Relaxed structures from a DFT study of interstitial H in amorphous Ga2O3

They can include metastable forms and reference structures, such as a clean host or a free molecule. Learned potentials proposed many of the starting structures, and made any amorphous part.

A periodic cell (Ga72HO108, charge +1), relaxed in r2SCAN:
181
Lattice="12.9124 0 0 0 12.9124 0 0 0 12.9124" pbc="T T T"
Ga 10.248 6.543 0.037
O 4.133 6.925 0.207
O 4.452 3.17 0.276
Ga 7.764 1.923 0.665
Ga 0.293 3.297 0.749
O 0.412 8.851 0.819
O 0.957 1.624 0.977
O 11.338 3.392 0.959
O 7.408 10.211 0.97
Ga 8.198 11.857 0.982
O 9.232 5.157 1.076
O 6.985 0.321 1.186
Ga 0.916 10.546 1.283
O 2.733 10.943 1.291
Ga 7.42 5.065 1.363
O 11.471 6.268 1.415
Ga 0.423 6.403 1.401
Ga 10.883 0.31 1.566
O 0.16 12.216 1.602
O 9.321 1.44 1.71
O 6.895 3.295 1.67
Ga 4.13 9.802 1.728
O 9.931 11.611 1.726
Ga 3.66 12.544 1.724
O 1.064 4.632 1.764
O 4.449 5.081 1.867
Ga 5.021 3.22 2.074
Ga 4.718 7.021 2.123
O 5.596 8.757 2.217
O 4.75 1.271 2.307
Ga 10.645 4.618 2.259
O 3.142 8.252 2.283
O 6.81 6.435 2.393
O 5.03 11.453 2.435
Ga 0.725 0.81 2.723
Ga 6.303 0.096 2.912
O 11.728 1.015 3.018
Ga 6.859 9.898 2.963
O 2.528 0.16 3.093
O 0.505 7.104 3.13
O 0.996 10.107 3.224
O 7.696 11.643 3.187
Ga 1.753 8.441 3.42
Ga 9.46 10.943 3.428
Ga 8.989 1.885 3.49
O 9.518 3.634 3.465
Ga 0.791 4.259 3.58
O 8.619 9.303 3.647
O 1.222 2.485 3.734
O 11.956 4.853 3.664
O 4.238 3.248 3.81
O 7.232 1.513 3.871
Ga 3.777 1.38 3.999
O 9.777 6.311 4.028
O 4.663 6.579 4.016
Ga 11.759 6.749 4.065
Ga 6.5 6.438 4.193
Ga 3.826 4.966 4.377
O 11.113 8.507 4.395
Ga 1.533 11.342 4.495
O 10.877 11.306 4.536
O 5.298 0.182 4.619
O 1.996 5.201 4.647
O 0.541 12.884 4.646
Ga 11.549 0.259 4.807
O 7.166 4.83 4.79
Ga 9.022 4.779 4.79
Ga 9.238 7.941 4.818
O 6.006 10.098 4.777
O 9.766 0.899 4.853
O 3.185 10.662 5.018
O 2.166 8.059 5.23
Ga 4.828 11.435 5.228
O 7.327 7.63 5.323
Ga 11.718 9.885 5.43
Ga 1.181 1.719 5.462
O 2.946 1.055 5.605
Ga 6.629 1.293 5.638
O 12.242 1.867 5.735
O 12.478 6.474 5.85
O 0.505 10.469 5.842
Ga 1.403 6.539 5.919
O 4.686 4.972 6.059
O 7.796 2.748 6.25
Ga 6.396 8.967 6.198
Ga 6.262 3.969 6.254
O 9.882 4.525 6.416
Ga 2.964 9.301 6.391
O 5.299 2.307 6.5
O 9.825 7.34 6.55
O 7.663 0.054 6.613
Ga 9.411 0.578 6.627
O 1.811 2.847 6.835
O 4.638 8.612 6.905
O 10.983 12.553 6.918
Ga 11.159 5.758 6.974
O 5.088 11.839 7.065
Ga 3.539 1.992 7.192
Ga 11.743 2.563 7.303
O 11.641 9.461 7.292
O 7.537 9.996 7.255
O 2.121 5.724 7.424
Ga 8.679 3.664 7.589
O 12.294 4.288 7.596
O 7.19 4.89 7.633
Ga 6.829 11.671 7.63
O 9.949 2.046 7.741
Ga 3.923 5.322 7.661
Ga 0.577 10.09 7.673
O 2.477 10.589 7.674
O 1.364 8.35 7.778
Ga 1.227 4.152 7.954
Ga 10.472 8.234 7.988
O 3.185 0.585 8.379
O 3.768 3.631 8.396
Ga 3.827 11.518 8.527
Ga 11.814 12.741 8.54
O 12.536 1.568 8.677
O 4.882 6.389 8.758
O 10.916 6.44 8.751
O 6.751 8.075 8.756
Ga 4.9 8.465 8.818
Ga 6.733 6.162 8.859
O 0.024 11.342 9.022
Ga 7.797 9.638 9.222
O 5.023 10.245 9.261
O 7.587 11.645 9.279
O 9.168 3.822 9.38
O 9.553 8.895 9.363
Ga 1.746 7.968 9.497
H 12.892 6.306 9.648
Ga 9.834 1.863 9.684
O 1.294 3.694 9.696
O 10.496 0.066 9.828
O 8.036 1.426 9.864
Ga 9.755 5.517 9.921
O 0.923 6.324 9.895
Ga 2.584 0.721 10.124
Ga 4.236 3.647 10.164
O 6.033 4.008 10.229
O 8.027 6.177 10.192
O 3.448 8.117 10.161
O 3.181 11.882 10.335
Ga 0.045 2.49 10.417
O 0.638 8.971 10.605
O 3.824 1.945 10.756
O 11.113 2.583 10.837
Ga 7.299 2.879 10.807
Ga 12.873 10.678 10.77
Ga 7.368 12.742 10.818
O 0.973 0.974 11.019
O 8.17 9.855 11.106
Ga 1.488 5.041 11.229
O 3.372 4.894 11.297
Ga 9.826 8.99 11.27
O 11.055 10.546 11.303
O 6.116 8.19 11.52
Ga 10.408 12.251 11.525
O 10.48 5.237 11.571
O 6.086 11.609 11.617
Ga 4.249 11.461 11.74
Ga 7.323 6.829 11.809
O 11.206 7.838 11.828
Ga 4.275 8.144 11.819
O 6.484 1.493 11.86
O 0.396 3.731 11.924
Ga 0.077 8.083 12.143
O 8.71 12.493 12.136
O 8.603 2.942 12.21
Ga 6.689 9.889 12.223
O 0.824 11.37 12.183
Ga 4.707 1.593 12.346
Ga 10.371 3.529 12.287
O 0.965 6.472 12.528
O 8.821 7.629 12.482
O 4.462 9.825 12.627
Ga 0.426 0.181 12.743
O 11.427 0.38 12.687
O 6.481 5.434 12.673
O 3.847 0.051 12.826
Ga 4.515 5.089 12.87

A periodic cell (Ga72HO108, charge +1), relaxed in HSE06:
181
Lattice="12.9124 0 0 0 12.9124 0 0 0 12.9124" pbc="T T T"
Ga 10.248 6.543 0.022
O 4.623 3.144 0.215
O 4.155 6.91 0.188
Ga 0.245 3.299 0.747
O 0.378 8.884 0.828
Ga 7.908 2.01 0.871
O 11.298 3.418 0.943
O 0.899 1.626 0.974
O 7.443 10.233 0.988
Ga 8.217 11.896 0.996
O 7.037 0.415 1.141
O 9.218 5.173 1.079
Ga 0.886 10.563 1.31
Ga 7.41 5.129 1.364
O 11.456 6.27 1.403
Ga 0.401 6.375 1.412
O 2.688 10.975 1.458
Ga 10.983 0.213 1.608
O 0.1 12.226 1.627
O 6.945 3.362 1.747
Ga 4.071 9.786 1.699
O 9.947 11.581 1.732
Ga 3.684 12.557 1.728
O 9.41 1.405 1.805
O 1.026 4.612 1.777
O 4.479 5.06 1.809
Ga 5.056 3.231 2.05
Ga 4.71 7.016 2.094
O 5.555 8.788 2.198
O 4.813 1.303 2.294
Ga 10.627 4.635 2.26
O 3.115 8.224 2.275
O 6.783 6.482 2.395
O 5.076 11.486 2.397
Ga 0.738 0.834 2.737
Ga 6.324 0.136 2.881
Ga 6.819 9.951 2.924
O 2.56 0.303 3.026
O 11.746 1.004 3.064
O 0.483 7.095 3.128
O 7.712 11.679 3.137
O 0.939 10.071 3.251
Ga 1.734 8.424 3.412
Ga 9.455 10.93 3.424
O 9.525 3.637 3.48
Ga 9.07 1.87 3.574
Ga 0.764 4.27 3.597
O 11.935 4.875 3.664
O 8.58 9.326 3.665
O 1.181 2.506 3.764
O 4.231 3.27 3.779
O 7.294 1.497 3.882
Ga 3.806 1.417 3.98
O 9.756 6.325 4.012
O 4.64 6.551 3.983
Ga 11.739 6.764 4.071
Ga 6.472 6.45 4.192
Ga 3.809 4.957 4.395
O 11.087 8.513 4.398
Ga 1.492 11.28 4.524
O 10.863 11.3 4.549
O 5.316 0.213 4.599
O 0.589 12.861 4.627
O 1.982 5.209 4.652
O 5.994 10.148 4.747
Ga 11.585 0.229 4.831
Ga 9.008 4.796 4.781
O 7.158 4.859 4.795
Ga 9.211 7.947 4.806
O 9.813 0.887 4.922
O 3.181 10.676 4.994
O 2.15 8.069 5.237
Ga 4.813 11.479 5.204
O 7.296 7.646 5.314
Ga 11.691 9.877 5.447
Ga 1.213 1.708 5.466
O 2.978 1.078 5.59
Ga 6.656 1.299 5.638
O 12.289 1.786 5.786
Ga 1.396 6.544 5.925
O 12.471 6.488 5.85
O 0.472 10.46 5.864
O 4.679 4.965 6.062
Ga 6.386 9.013 6.15
O 7.797 2.768 6.24
Ga 6.269 3.978 6.257
O 9.877 4.534 6.394
Ga 2.978 9.316 6.37
O 5.315 2.313 6.496
O 9.807 7.341 6.529
O 7.668 0.06 6.64
Ga 9.433 0.523 6.674
O 1.829 2.832 6.848
O 4.649 8.637 6.88
Ga 11.164 5.738 6.961
O 5.076 11.862 7.039
O 10.995 12.501 6.964
Ga 3.559 1.992 7.19
O 7.517 10.007 7.241
Ga 11.749 2.54 7.307
O 11.642 9.443 7.296
O 2.121 5.714 7.419
O 12.305 4.269 7.542
Ga 8.695 3.663 7.575
O 7.196 4.886 7.639
O 2.467 10.602 7.633
Ga 6.801 11.671 7.628
O 9.964 2.024 7.727
Ga 3.924 5.316 7.669
Ga 0.573 10.077 7.685
O 1.37 8.36 7.815
Ga 1.228 4.14 7.944
Ga 10.476 8.211 7.964
O 3.189 0.592 8.381
O 3.77 3.633 8.408
Ga 3.801 11.542 8.499
Ga 11.835 12.729 8.57
O 12.522 1.573 8.7
O 4.912 6.408 8.706
O 10.921 6.434 8.725
Ga 6.757 6.212 8.806
O 6.747 8.115 8.805
Ga 4.902 8.497 8.795
O 0.047 11.328 9.043
Ga 7.829 9.651 9.207
O 4.985 10.274 9.214
O 9.26 3.837 9.319
O 9.57 8.889 9.335
O 7.549 11.628 9.28
Ga 1.775 7.987 9.525
H 0.029 6.313 9.646
Ga 9.861 1.868 9.675
O 1.243 3.729 9.694
O 10.52 0.063 9.842
O 8.098 1.417 9.861
Ga 9.755 5.519 9.897
O 0.955 6.352 9.932
Ga 2.544 0.705 10.117
O 3.491 8.1 10.145
Ga 4.216 3.62 10.181
O 8.023 6.185 10.159
O 6.008 3.929 10.295
O 3.176 11.889 10.322
Ga 0.031 2.505 10.432
O 0.694 8.986 10.654
O 3.655 1.986 10.813
Ga 7.224 2.735 10.832
Ga -0.001 10.684 10.799
Ga 7.317 12.693 10.829
O 11.099 2.579 10.869
O 0.927 0.961 11.004
O 8.241 9.85 11.084
Ga 1.495 5.045 11.245
Ga 9.885 8.987 11.234
O 3.372 4.886 11.306
O 11.091 10.544 11.297
Ga 10.394 12.236 11.523
O 6.312 1.268 11.566
O 10.421 5.226 11.568
O 6.13 8.233 11.594
O 6.071 11.471 11.636
Ga 4.237 11.412 11.72
Ga 7.342 6.847 11.776
O 11.232 7.817 11.804
Ga 4.276 8.154 11.825
O 0.409 3.734 11.933
O 8.694 12.434 12.12
Ga 0.092 8.085 12.165
Ga 6.815 9.866 12.233
O 0.842 11.389 12.22
Ga 4.665 1.542 12.302
O 8.536 2.874 12.253
Ga 10.309 3.524 12.282
O 8.84 7.637 12.453
O 0.965 6.474 12.557
O 4.215 9.802 12.633
Ga 0.403 0.195 12.733
O 11.409 0.348 12.698
O 6.511 5.47 12.66
O 3.84 0.002 12.824
Ga 4.564 5.081 12.831

A periodic cell (Ga72HO108, charge -1), relaxed in r2SCAN:
181
Lattice="12.9124 0 0 0 12.9124 0 0 0 12.9124" pbc="T T T"
Ga 10.265 6.509 0.047
O 5.153 3.12 0.105
O 4.21 6.897 0.149
H 2.978 3.071 0.589
Ga 1.453 3.211 0.62
O 0.34 8.884 0.778
Ga 7.897 2.079 0.926
O 0.862 1.524 1.026
O 11.185 3.245 0.979
O 7.431 10.285 1.014
Ga 8.197 11.978 1.04
O 6.948 0.488 1.096
O 9.219 5.245 1.161
Ga 0.832 10.542 1.305
Ga 7.431 5.161 1.4
O 11.485 6.221 1.41
Ga 0.419 6.281 1.382
O 2.647 10.973 1.48
Ga 10.956 0.252 1.628
O 4.485 5.004 1.726
Ga 4.012 9.762 1.673
O 9.941 11.578 1.733
O 0.022 12.18 1.671
Ga 3.638 12.555 1.741
O 1.107 4.606 1.822
O 9.311 1.301 1.875
O 7.024 3.412 1.92
Ga 5.104 3.235 2.036
Ga 4.693 6.997 2.052
Ga 10.667 4.483 2.204
O 3.067 8.183 2.215
O 5.509 8.809 2.198
O 4.734 1.341 2.268
O 6.722 6.515 2.386
O 5.069 11.512 2.385
Ga 0.676 0.806 2.777
Ga 6.273 0.18 2.871
Ga 6.764 10.009 2.904
O 2.527 0.24 3.087
O 11.692 0.985 3.131
O 0.458 7.058 3.107
O 7.696 11.742 3.118
O 0.896 10.042 3.244
Ga 1.7 8.391 3.383
Ga 9.443 10.947 3.426
O 9.528 3.588 3.515
Ga 9.027 1.841 3.64
Ga 0.713 4.213 3.572
O 11.896 4.829 3.67
O 8.533 9.36 3.666
O 1.196 2.465 3.775
O 4.239 3.28 3.785
O 7.237 1.501 3.928
O 4.58 6.519 3.936
Ga 3.744 1.444 3.988
O 9.712 6.344 4.007
Ga 11.69 6.73 4.007
Ga 6.414 6.433 4.189
O 11.076 8.5 4.345
Ga 3.762 4.937 4.421
Ga 1.474 11.269 4.504
O 5.245 0.238 4.567
O 1.936 5.159 4.64
O 10.85 11.262 4.576
O 5.967 10.195 4.727
O 0.552 12.842 4.679
Ga 9.001 4.802 4.756
O 7.141 4.851 4.781
Ga 9.174 7.973 4.79
Ga 11.542 0.194 4.895
O 9.75 0.821 4.976
O 3.151 10.63 4.972
O 2.14 8.038 5.196
Ga 4.746 11.499 5.176
O 7.231 7.648 5.282
Ga 11.704 9.818 5.435
Ga 1.178 1.727 5.51
O 2.944 1.106 5.624
Ga 6.6 1.265 5.69
O 12.249 1.802 5.79
O 12.427 6.478 5.831
Ga 1.362 6.514 5.866
O 0.479 10.419 5.858
O 4.685 5.001 6.063
Ga 6.354 9.03 6.107
O 7.772 2.748 6.272
Ga 6.263 3.981 6.26
O 9.858 4.538 6.383
Ga 2.903 9.283 6.41
O 5.277 2.334 6.503
O 9.715 7.42 6.504
O 7.593 0.026 6.712
Ga 9.368 0.477 6.741
O 1.778 2.898 6.874
O 4.626 8.652 6.869
Ga 11.173 5.695 6.974
O 5.012 12.005 6.972
O 10.972 12.475 6.988
Ga 3.509 2.062 7.208
O 7.487 9.998 7.213
O 2.133 5.718 7.345
O 11.684 9.38 7.296
Ga 11.77 2.514 7.356
Ga 8.693 3.659 7.583
O 12.282 4.259 7.602
O 7.203 4.916 7.627
O 2.446 10.701 7.597
O 9.965 2.007 7.735
Ga 3.921 5.353 7.677
Ga 0.585 10.07 7.702
Ga 6.658 11.595 7.699
O 1.516 8.401 7.773
Ga 1.204 4.232 8.033
Ga 10.459 8.189 7.95
O 3.157 0.66 8.413
O 3.791 3.658 8.409
Ga 3.763 11.651 8.447
Ga 11.835 12.705 8.596
O 12.535 1.529 8.727
O 4.91 6.436 8.723
O 10.811 6.424 8.671
Ga 6.751 6.221 8.823
Ga 4.926 8.599 8.775
O 6.746 8.146 8.862
O 5.117 10.44 9.007
O 0.045 11.301 9.063
Ga 7.88 9.655 9.207
O 9.264 3.824 9.325
O 9.612 8.92 9.337
O 7.638 11.609 9.255
Ga 1.814 7.849 9.499
Ga 9.9 1.864 9.684
O 1.33 3.591 9.705
O 1.197 6.216 9.816
O 10.523 0.034 9.87
O 8.151 1.396 9.854
Ga 9.767 5.498 9.915
O 3.557 8.287 10.102
Ga 2.539 0.733 10.165
Ga 4.265 3.596 10.177
O 6.066 3.911 10.228
O 8.042 6.213 10.157
O 3.193 11.899 10.313
Ga 0.072 2.519 10.535
O 0.72 8.94 10.601
Ga 7.23 2.686 10.833
Ga 0.026 10.633 10.817
Ga 7.339 12.65 10.792
O 3.63 2.015 10.893
O 11.139 2.591 10.861
O 0.921 0.935 11.058
O 8.288 9.857 11.102
Ga 1.547 5.081 11.175
O 3.472 4.854 11.32
Ga 9.922 8.96 11.251
O 11.112 10.513 11.329
O 6.24 1.163 11.352
Ga 10.379 12.195 11.547
O 10.377 5.184 11.6
O 6.162 8.255 11.622
O 6.067 11.416 11.6
Ga 4.234 11.417 11.73
Ga 7.389 6.874 11.78
O 11.252 7.757 11.781
Ga 4.298 8.161 11.799
O 0.547 3.739 12.026
Ga 0.124 8.029 12.118
O 8.673 12.427 12.137
O 0.848 11.372 12.24
Ga 4.73 1.514 12.314
O 8.511 2.85 12.265
Ga 10.364 3.463 12.328
Ga 6.868 9.871 12.254
O 8.874 7.662 12.487
O 1.032 6.471 12.557
O 4.152 9.8 12.627
O 11.371 0.334 12.709
O 6.591 5.484 12.657
O 3.842 -0.001 12.836
Ga 0.357 0.168 12.767
Ga 4.679 5.052 12.769

A periodic cell (Ga72HO108, charge -1), relaxed in HSE06:
181
Lattice="12.9124 0 0 0 12.9124 0 0 0 12.9124" pbc="T T T"
Ga 10.267 6.52 0.037
O 5.164 3.101 0.087
O 4.235 6.889 0.099
H 2.979 3.082 0.594
Ga 1.45 3.215 0.638
O 0.368 8.896 0.772
Ga 7.923 2.122 0.949
O 0.835 1.542 1.025
O 11.147 3.277 0.973
O 7.404 10.307 1.02
O 6.992 0.535 1.099
Ga 8.191 11.991 1.059
O 9.205 5.294 1.172
Ga 0.85 10.545 1.31
Ga 7.42 5.191 1.383
O 11.483 6.209 1.388
Ga 0.41 6.262 1.402
Ga 3.84 9.537 1.515
O 2.696 10.926 1.539
Ga 10.926 0.3 1.628
O 4.482 4.992 1.673
O 9.946 11.611 1.729
O 0.082 12.179 1.67
Ga 3.719 12.492 1.77
O 9.328 1.361 1.912
O 7.024 3.451 1.913
O 1.099 4.597 1.851
Ga 5.108 3.245 2.018
Ga 4.684 6.935 2.025
Ga 10.653 4.516 2.203
O 2.966 8.016 2.162
O 5.392 8.84 2.167
O 4.786 1.375 2.269
O 6.668 6.526 2.365
O 5.201 11.612 2.459
Ga 0.71 0.799 2.763
Ga 6.321 0.252 2.889
Ga 6.609 10.142 2.854
O 2.578 0.285 3.03
O 11.718 0.977 3.116
O 0.41 7.045 3.126
O 7.73 11.793 3.106
O 0.926 10.013 3.242
Ga 1.669 8.345 3.394
Ga 9.425 10.951 3.411
O 9.524 3.638 3.537
Ga 0.691 4.218 3.599
O 8.499 9.397 3.644
Ga 9.048 1.888 3.678
O 11.88 4.846 3.684
O 1.175 2.469 3.788
O 4.213 3.301 3.767
O 4.546 6.481 3.911
Ga 3.772 1.461 3.964
O 7.266 1.545 3.957
O 9.707 6.394 4.034
Ga 11.663 6.743 4.057
Ga 6.375 6.437 4.174
O 11.082 8.514 4.374
Ga 3.728 4.926 4.45
Ga 1.461 11.23 4.516
O 5.27 0.298 4.6
O 10.835 11.28 4.574
O 0.582 12.822 4.624
O 1.907 5.166 4.678
O 5.945 10.252 4.715
O 7.146 4.885 4.789
Ga 9.005 4.86 4.774
Ga 9.127 8.045 4.764
Ga 11.557 0.186 4.852
O 9.786 0.859 4.997
O 3.15 10.662 4.992
O 7.156 7.682 5.219
O 2.133 8.037 5.206
Ga 4.738 11.559 5.177
Ga 1.207 1.692 5.492
Ga 11.668 9.841 5.461
O 2.97 1.096 5.599
Ga 6.615 1.289 5.712
O 12.291 1.717 5.822
Ga 1.359 6.528 5.92
O 12.416 6.467 5.886
O 0.454 10.429 5.867
O 4.682 4.996 6.068
Ga 6.353 9.071 6.065
O 7.785 2.775 6.282
Ga 6.28 4.005 6.262
O 9.871 4.589 6.396
Ga 2.915 9.298 6.397
O 5.296 2.358 6.529
O 9.485 7.642 6.51
O 7.601 0.05 6.729
Ga 9.384 0.466 6.746
O 4.631 8.679 6.848
O 1.808 2.852 6.864
Ga 11.289 5.563 7.041
O 5.003 12.025 6.981
O 10.944 12.432 7.032
Ga 3.534 2.034 7.195
O 7.452 10.025 7.207
O 11.691 9.36 7.299
Ga 11.809 2.416 7.387
O 2.141 5.69 7.37
Ga 8.714 3.676 7.578
O 12.344 4.157 7.627
O 7.224 4.933 7.621
O 2.436 10.675 7.608
O 9.989 1.994 7.743
Ga 3.94 5.343 7.691
Ga 0.578 10.042 7.702
Ga 6.647 11.616 7.701
O 1.507 8.376 7.766
Ga 10.427 8.187 7.901
Ga 1.281 4.159 8.044
O 3.153 0.656 8.416
O 3.758 3.654 8.421
Ga 3.745 11.654 8.443
O 10.781 6.413 8.612
Ga 11.814 12.651 8.627
O 4.948 6.445 8.681
Ga 4.934 8.63 8.738
O 12.552 1.458 8.762
Ga 6.784 6.281 8.762
O 6.747 8.182 8.871
O 5.093 10.458 9.005
O 0.04 11.259 9.076
Ga 7.906 9.667 9.186
O 9.295 3.826 9.306
O 9.627 8.909 9.33
O 7.622 11.605 9.258
Ga 1.811 7.834 9.492
Ga 9.903 1.852 9.69
O 1.328 3.567 9.729
O 1.189 6.216 9.848
O 10.522 0.026 9.903
O 8.163 1.39 9.88
Ga 9.754 5.502 9.897
O 3.573 8.244 10.041
O 8.04 6.224 10.124
Ga 2.531 0.726 10.168
Ga 4.257 3.555 10.183
O 6.051 3.854 10.235
O 3.183 11.902 10.312
Ga 0.074 2.508 10.568
O 0.75 8.927 10.622
Ga 0.048 10.613 10.834
Ga 7.34 12.622 10.806
O 3.636 1.979 10.911
Ga 7.215 2.649 10.854
O 11.14 2.594 10.861
O 0.931 0.934 11.084
O 8.319 9.865 11.089
Ga 1.551 5.076 11.19
Ga 9.948 8.961 11.23
O 6.232 1.119 11.345
O 3.472 4.83 11.308
O 11.133 10.511 11.336
O 10.356 5.2 11.584
O 6.181 8.267 11.628
O 6.055 11.37 11.602
Ga 10.382 12.18 11.573
Ga 4.324 8.122 11.722
Ga 4.228 11.391 11.711
Ga 7.401 6.877 11.75
O 11.27 7.765 11.791
O 0.552 3.742 12.039
Ga 0.142 8.014 12.131
O 8.671 12.399 12.145
Ga 6.919 9.865 12.249
O 0.862 11.371 12.249
Ga 4.741 1.48 12.331
O 8.509 2.861 12.268
Ga 10.356 3.483 12.311
O 8.883 7.666 12.452
O 4.011 9.742 12.532
O 6.603 5.491 12.63
O 1.032 6.458 12.585
O 11.378 0.321 12.727
Ga 4.698 5.033 12.729
Ga 0.362 0.16 12.785
O 3.886 12.861 12.866

A periodic cell (Ga72HO108, charge +1), relaxed in r2SCAN:
181
Lattice="12.9124 0 0 0 12.9124 0 0 0 12.9124" pbc="T T T"
H 2.316 6.744 0.086
O 4.692 3.144 0.168
O 0.456 8.8 0.642
Ga 0.274 3.362 0.783
Ga 7.9 2.081 0.922
O 0.882 1.651 0.986
O 11.306 3.424 0.967
O 7.37 10.291 1.002
Ga 8.194 11.965 1.039
O 6.985 0.499 1.103
O 9.224 5.234 1.105
Ga 0.836 10.509 1.218
Ga 7.415 5.196 1.373
O 11.512 6.243 1.355
Ga 3.779 9.466 1.421
Ga 0.412 6.464 1.549
O 2.686 10.891 1.502
Ga 10.969 0.195 1.615
O 0.108 12.203 1.629
O 4.449 5.111 1.676
O 9.943 11.556 1.706
O 9.387 1.391 1.821
O 6.928 3.442 1.776
Ga 3.703 12.457 1.766
O 0.998 4.649 1.889
Ga 5.019 3.299 2.034
Ga 4.694 6.952 2.109
O 5.357 8.81 2.082
O 2.929 7.964 2.183
O 4.768 1.39 2.277
Ga 10.634 4.66 2.279
O 6.715 6.53 2.403
O 5.179 11.61 2.516
Ga 0.724 0.845 2.735
Ga 6.584 10.127 2.814
Ga 6.32 0.267 2.879
O 2.553 0.268 3.013
O 11.723 1.01 3.065
O 7.725 11.773 3.094
O 0.397 7.14 3.246
O 0.909 10.026 3.193
Ga 9.403 10.915 3.407
O 9.512 3.648 3.472
Ga 1.708 8.395 3.48
Ga 9.085 1.876 3.598
Ga 0.74 4.306 3.713
O 11.891 4.893 3.737
O 8.489 9.355 3.671
O 1.183 2.518 3.777
O 4.152 3.365 3.762
Ga 3.755 1.488 3.944
O 7.293 1.576 3.893
O 9.714 6.337 4.001
O 4.581 6.528 3.985
Ga 6.414 6.435 4.217
Ga 11.682 6.769 4.181
O 11.042 8.534 4.389
Ga 1.444 11.273 4.448
Ga 3.687 4.993 4.527
O 10.839 11.311 4.516
O 5.299 0.335 4.595
O 0.561 12.856 4.611
O 5.943 10.182 4.67
Ga 11.55 0.221 4.834
O 7.123 4.843 4.781
Ga 8.98 4.804 4.78
O 1.886 5.271 4.83
Ga 9.156 7.983 4.774
O 3.165 10.738 4.915
O 9.783 0.883 4.959
Ga 4.801 11.57 5.08
O 7.257 7.627 5.308
O 2.202 8.09 5.267
Ga 11.65 9.901 5.434
Ga 1.192 1.695 5.468
O 2.961 1.075 5.567
Ga 6.645 1.314 5.661
O 12.269 1.779 5.777
O 0.469 10.434 5.825
O 12.417 6.535 5.948
O 4.662 5.004 6.12
Ga 6.436 9.073 6.056
Ga 1.314 6.777 6.245
Ga 3.099 9.393 6.244
O 7.777 2.77 6.258
Ga 6.254 3.994 6.271
O 9.859 4.506 6.385
O 5.293 2.34 6.501
O 9.715 7.369 6.498
O 7.596 0.038 6.676
Ga 9.376 0.459 6.704
O 1.828 2.85 6.822
O 4.712 8.651 6.789
O 4.99 11.906 6.939
Ga 11.128 5.697 6.998
O 10.976 12.472 6.959
Ga 3.546 1.991 7.167
O 7.524 10.04 7.193
Ga 11.71 2.504 7.307
O 11.609 9.457 7.275
O 12.268 4.235 7.547
Ga 8.686 3.642 7.594
O 7.216 4.904 7.635
O 2.119 5.734 7.601
O 9.935 1.985 7.733
O 1.18 8.176 7.746
Ga 0.55 10 7.652
O 2.469 10.421 7.659
Ga 6.665 11.626 7.671
Ga 3.937 5.296 7.76
Ga 1.183 4.134 7.909
Ga 10.447 8.197 7.921
O 3.117 0.574 8.344
O 3.792 3.575 8.416
Ga 3.743 11.562 8.428
Ga 11.835 12.693 8.564
O 12.508 1.556 8.704
O 4.964 6.425 8.71
O 10.816 6.431 8.689
Ga 4.946 8.578 8.685
Ga 6.802 6.264 8.773
O 6.776 8.168 8.832
O 5.093 10.394 9.035
O 0.083 11.317 9.004
Ga 7.892 9.686 9.195
O 9.264 3.805 9.339
O 9.618 8.927 9.322
O 7.585 11.63 9.263
Ga 1.742 7.836 9.445
Ga 9.881 1.836 9.682
O 1.241 3.689 9.656
O 10.532 0.029 9.854
O 8.125 1.381 9.874
Ga 9.767 5.495 9.902
O 3.514 8.199 9.922
Ga 2.512 0.678 10.104
O 8.045 6.199 10.147
Ga 4.291 3.499 10.168
O 6.055 3.903 10.31
O 3.138 11.851 10.275
Ga 0.018 2.497 10.449
O 0.937 6.525 10.407
O 0.8 9.054 10.541
O 3.648 1.914 10.841
Ga 7.252 2.692 10.843
Ga 0.051 10.686 10.784
Ga 7.311 12.664 10.822
O 11.106 2.559 10.895
O 0.909 0.95 11.013
Ga 1.573 4.954 11.085
O 8.305 9.864 11.092
O 3.443 4.82 11.207
Ga 9.969 8.974 11.217
O 11.139 10.533 11.309
O 6.273 1.216 11.495
Ga 10.385 12.204 11.541
O 10.411 5.198 11.579
Ga 4.287 8.12 11.599
O 6.144 8.255 11.613
O 6.027 11.413 11.606
Ga 7.393 6.886 11.748
Ga 4.19 11.389 11.686
O 11.326 7.759 11.757
O 0.455 3.769 11.949
Ga 0.254 7.905 11.92
O 8.674 12.419 12.133
Ga 6.876 9.876 12.219
O 0.87 11.4 12.232
Ga 4.677 1.488 12.348
O 8.533 2.883 12.278
Ga 10.319 3.504 12.306
O 8.903 7.668 12.432
O 3.966 9.718 12.454
O 11.396 0.345 12.705
Ga 4.607 5.08 12.712
O 6.519 5.548 12.656
Ga 0.392 0.206 12.752
O 1.353 6.464 12.853
Ga 10.303 6.548 12.905
O 3.968 6.91 12.895
O 3.84 12.847 12.858
